Relaxed structures from a DFT study of W substituting for Si at the (011) twin boundary in C54 TiSi2

They can include metastable forms and reference structures, such as a clean host or a free molecule. Learned potentials proposed many of the starting structures, and made any amorphous part.

A bicrystal and its third vector (Si127Ti64W), relaxed in r2SCAN:
192
Lattice="9.5577 5.9227 0.0059 -9.5577 5.9227 -0.0114 0.0217 -0.011 23.9374" pbc="T T T"
Ti -4.144 4.669 -0.005
Ti 0.637 4.667 0
Ti 5.415 4.669 0.012
Ti -0.64 7.631 0.002
Ti 4.139 7.63 0
Ti 0.637 10.591 0
Si -3.002 2.645 1.145
Si -6.56 5.609 1.148
Si -1.778 5.607 1.146
Si 1.781 2.646 1.157
Si 2.997 5.606 1.155
Si 7.778 5.606 1.165
Si -3.004 8.568 1.154
Si 1.774 8.566 1.154
Si 0.606 0.644 1.993
Si -5.389 3.607 1.982
Si -0.603 3.608 1.988
Si 4.173 3.606 1.994
Si -4.177 6.568 1.992
Si 0.602 6.569 1.995
Si 5.383 6.568 1.992
Si -0.605 9.531 1.994
Ti -1.776 1.57 3.016
Ti -3.003 4.531 3.013
Ti 1.778 4.534 3.034
Ti 6.557 4.534 3.038
Ti -6.558 7.492 3.021
Ti -1.779 7.492 3.024
Ti 2.999 7.495 3.027
Ti 1.775 10.451 3.026
Si 0.593 2.497 3.975
Si -5.371 5.462 3.968
Si -0.594 5.466 3.977
Si 4.19 5.468 3.973
Si -4.193 8.429 3.978
Si 0.582 8.425 3.989
Si 5.366 8.43 3.971
Si -0.584 11.388 3.984
Si -1.784 3.505 4.994
Si 2.996 3.515 5.032
Si -7.776 6.47 5.018
Si -2.998 6.473 5.015
Si 1.788 6.478 5.027
Si 6.565 6.489 5.012
Si -1.789 9.443 5.021
Si 2.988 9.442 5.023
Ti -0.585 1.481 5.97
Ti -4.188 4.434 5.964
Ti 0.602 4.428 5.972
Ti 5.377 4.449 5.983
Ti -5.382 7.385 5.959
Ti -0.599 7.403 5.997
Ti 4.182 7.409 5.97
Ti 0.585 10.351 6.009
Si -2.98 2.415 6.915
Si 1.794 2.383 6.936
Si -6.571 5.347 6.939
Si -1.787 5.313 6.889
Si 2.998 5.362 6.935
Si 7.778 5.384 6.926
Si -3.02 8.302 6.878
Si 1.801 8.31 6.929
Si 0.574 0.435 7.995
Si -5.358 3.411 7.987
Si -0.568 3.414 7.972
Si 4.196 3.409 7.975
Si -4.209 6.367 7.983
Si 0.626 6.359 7.982
Si 5.366 6.422 7.96
Si -0.653 9.338 8.021
Ti -1.772 7.185 8.816
Ti -1.777 1.406 8.915
Ti 1.808 4.32 8.936
Ti -2.988 4.352 8.943
Ti 6.531 4.414 8.884
Ti -6.541 7.299 8.937
Ti 1.785 10.247 8.938
Ti 2.993 7.305 8.953
Si -4.127 8.245 9.949
Si 0.616 2.303 9.972
Si -0.559 5.213 9.975
Si -5.372 5.254 9.974
Si 4.207 5.266 9.962
Si 0.636 8.131 9.98
Si 5.41 8.212 9.981
Si -0.608 11.243 9.978
W -1.698 9.031 10.643
Si -1.766 3.257 10.82
Si 3.046 3.263 10.818
Si -7.781 6.218 10.796
Si 1.821 6.173 10.841
Si 6.639 6.171 10.818
Si -2.904 6.265 10.839
Si 3.013 9.187 10.829
Ti -0.604 1.252 11.983
Ti -4.113 4.211 11.962
Ti 0.667 4.166 11.994
Ti 5.47 4.163 11.987
Ti -5.383 7.146 11.964
Ti -0.589 7.088 12.047
Ti 4.173 7.149 11.976
Ti 0.623 10.126 11.978
Si 3.036 3.243 13.135
Si -1.754 3.256 13.13
Si -7.75 6.21 13.115
Si 6.588 6.214 13.133
Si -1.757 9.171 13.093
Si 3.03 9.168 13.137
Si -2.966 6.21 13.156
Si 1.822 6.198 13.15
Si 0.64 2.281 13.988
Si -5.35 5.244 13.969
Si -0.558 5.223 14.009
Si 4.215 5.241 13.981
Si -4.137 8.208 13.984
Si 0.641 8.214 14.001
Si 5.418 8.214 13.968
Si -0.576 11.172 13.993
Ti -1.744 1.368 15.005
Ti -2.963 4.319 15.014
Ti 1.823 4.315 15.015
Ti 6.601 4.321 15.019
Ti -6.521 7.279 14.994
Ti -1.734 7.278 15.025
Ti 3.041 7.287 15.011
Ti 1.819 10.248 15.017
Si 0.624 0.426 15.964
Si -5.33 3.391 15.959
Si -0.549 3.384 15.967
Si 4.232 3.386 15.962
Si 0.637 6.349 15.968
Si -4.148 6.354 15.962
Si 5.41 6.354 15.961
Si -0.55 9.312 15.97
Si -2.952 2.377 17.002
Si 1.83 2.374 17.007
Si -6.525 5.338 17.003
Si -1.745 5.34 17.004
Si 3.034 5.337 17.007
Si 7.81 5.342 17.017
Si -2.951 8.299 17.006
Si 1.831 8.299 17.013
Ti -0.554 1.454 17.959
Ti -4.142 4.418 17.955
Ti 0.639 4.413 17.966
Ti 5.417 4.416 17.971
Ti -5.334 7.377 17.951
Ti -0.554 7.379 17.963
Ti 4.223 7.378 17.963
Ti 0.638 10.34 17.964
Si -1.745 3.493 18.912
Si 3.034 3.494 18.917
Si -7.73 6.457 18.907
Si -2.95 6.456 18.918
Si 1.829 6.457 18.916
Si 6.606 6.455 18.917
Si -1.746 9.419 18.917
Si 3.034 9.418 18.919
Si 0.632 2.482 19.96
Si -5.326 5.445 19.953
Si -0.549 5.445 19.953
Si 4.232 5.445 19.958
Si -4.147 8.407 19.957
Si 0.631 8.406 19.959
Si 5.409 8.406 19.959
Si -0.548 11.367 19.959
Ti -1.736 1.549 20.906
Ti -2.96 4.511 20.905
Ti 1.819 4.511 20.911
Ti 6.599 4.511 20.922
Ti -6.515 7.472 20.899
Ti -1.737 7.472 20.912
Ti 3.043 7.471 20.911
Ti 1.819 10.434 20.913
Si 0.647 0.625 21.946
Si -5.342 3.585 21.939
Si -0.562 3.585 21.939
Si 4.217 3.585 21.944
Si -4.132 6.547 21.945
Si 0.646 6.546 21.946
Si 5.425 6.547 21.945
Si -0.563 9.508 21.945
Si -2.959 2.625 22.776
Si 1.822 2.623 22.784
Si -6.515 5.586 22.777
Si -1.736 5.586 22.777
Si 3.043 5.583 22.784
Si 7.822 5.583 22.796
Si -2.959 8.547 22.783
Si 1.821 8.546 22.784
Ti -0.617 1.697 23.933
Ti -5.396 7.62 23.925
